Relaxed crystal structures

BaCuN (P42/mmc), relaxed in r2SCAN+rVV10:
{"group": "P4_2/mmc", "cell": {"a": 3.758, "c": 8.168}, "sites": [["Ba", "2e", 0, 0, 0.25], ["Cu", "2b", 0.5, 0.5, 0], ["N", "2c", 0, 0.5, 0]]}

BaCuN (C2/c), relaxed in r2SCAN+rVV10:
{"group": "C2/c", "cell": {"a": 14.302, "b": 5.542, "c": 9.45, "beta": 102.76}, "sites": [["Ba", "4e", 0, 0.281, 0.25], ["Ba", "8f", 0.1692, 0.2381, 0.6299], ["Cu", "4c", 0.25, 0.25, 0], ["Cu", "8f", 0.074, 0.2332, 0.9406], ["N", "4a", 0, 0, 0], ["N", "8f", 0.1591, 0.4594, 0.8935]]}

BaCuSi (P63/mmc), relaxed in r2SCAN+rVV10:
{"group": "P6_3/mmc", "cell": {"a": 4.156, "c": 9.936}, "sites": [["Ba", "2a", 0, 0, 0], ["Cu", "2c", "1/3", "2/3", 0.25], ["Si", "2d", "1/3", "2/3", 0.75]]}

BaCuSi (P213), relaxed in r2SCAN+rVV10:
{"group": "P2_13", "cell": {"a": 6.584}, "sites": [["Ba", "4a", 0.125, 0.125, 0.125], ["Cu", "4a", 0.8512, 0.8512, 0.8512], ["Si", "4a", 0.4086, 0.4086, 0.4086]]}

Ba3Cu2O (P-6m2), relaxed in r2SCAN+rVV10:
{"group": "P-6m2", "cell": {"a": 4.48, "c": 9.725}, "sites": [["O", "1a", 0, 0, 0], ["Ba", "1c", "1/3", "2/3", 0], ["Ba", "2g", 0, 0, 0.2933], ["Cu", "1d", "1/3", "2/3", 0.5], ["Cu", "1f", "2/3", "1/3", 0.5]]}

Ba2CuSi3 (P6/mmm), relaxed in r2SCAN+rVV10:
{"group": "P6/mmm", "cell": {"a": 8.292, "c": 5.012}, "sites": [["Ba", "1a", 0, 0, 0], ["Ba", "3f", 0.5, 0, 0], ["Cu", "2d", "1/3", "2/3", 0.5], ["Si", "6m", 0.1671, 0.3342, 0.5]]}

Ba3Cu4P2 (P-3m1), relaxed in vdW-DF-cx:
{"group": "P-3m1", "cell": {"a": 4.199, "c": 13.561}, "sites": [["Ba", "1b", 0, 0, 0.5], ["Ba", "2c", 0, 0, 0.169], ["Cu", "2d", "1/3", "2/3", 0.0012], ["Cu", "2d", "1/3", "2/3", 0.3334], ["P", "2d", "1/3", "2/3", 0.6659]]}

BaCuGe (P213), relaxed in vdW-DF-cx:
{"group": "P2_13", "cell": {"a": 6.647}, "sites": [["Ba", "4a", 0.1264, 0.1264, 0.1264], ["Cu", "4a", 0.8479, 0.8479, 0.8479], ["Ge", "4a", 0.4137, 0.4137, 0.4137]]}

Ba2CuP2 (C2/m), relaxed in vdW-DF-cx:
{"group": "C2/m", "cell": {"a": 15.903, "b": 4.179, "c": 8.547, "beta": 109.53}, "sites": [["Ba", "4i", 0.6177, 0, 0.9157], ["Ba", "4i", 0.6239, 0, 0.4305], ["Cu", "4i", 0.2057, 0, 0.2198], ["P", "4i", 0.0442, 0, 0.1337], ["P", "4i", 0.7786, 0, 0.2745]]}

Ba5CuAs3 (P63/mcm), relaxed in r2SCAN+rVV10:
{"group": "P6_3/mcm", "cell": {"a": 9.547, "c": 7.686}, "sites": [["Ba", "4d", "1/3", "2/3", 0], ["Ba", "6g", 0.2658, 0, 0.25], ["As", "6g", 0.6104, 0, 0.25], ["Cu", "2b", 0, 0, 0]]}

Ba5CuAs3 (P63/mcm), relaxed in vdW-DF-cx:
{"group": "P6_3/mcm", "cell": {"a": 9.495, "c": 7.561}, "sites": [["Ba", "4d", "1/3", "2/3", 0], ["Ba", "6g", 0.2665, 0, 0.25], ["As", "6g", 0.6111, 0, 0.25], ["Cu", "2b", 0, 0, 0]]}

Ba4Cu3Si5 (R3), relaxed in vdW-DF-cx:
{"group": "R3", "cell": {"a": 9.259, "c": 11.55}, "sites": [["Ba", "3a", 0, 0, 0.125], ["Ba", "9b", 0.0865, 0.6651, 0.289], ["Cu", "9b", 0.2647, 0.0298, 0.3834], ["Si", "3a", 0, 0, 0.8364], ["Si", "3a", 0, 0, 0.4076], ["Si", "9b", 0.5579, 0.6099, 0.5291]]}

Ba3Cu2Ge2 (Immm), relaxed in r2SCAN+rVV10:
{"group": "Immm", "cell": {"a": 4.331, "b": 4.934, "c": 19.002}, "sites": [["Ba", "2a", 0, 0, 0], ["Ba", "4j", 0.5, 0, 0.1848], ["Cu", "4i", 0, 0, 0.4321], ["Ge", "4j", 0.5, 0, 0.3724]]}
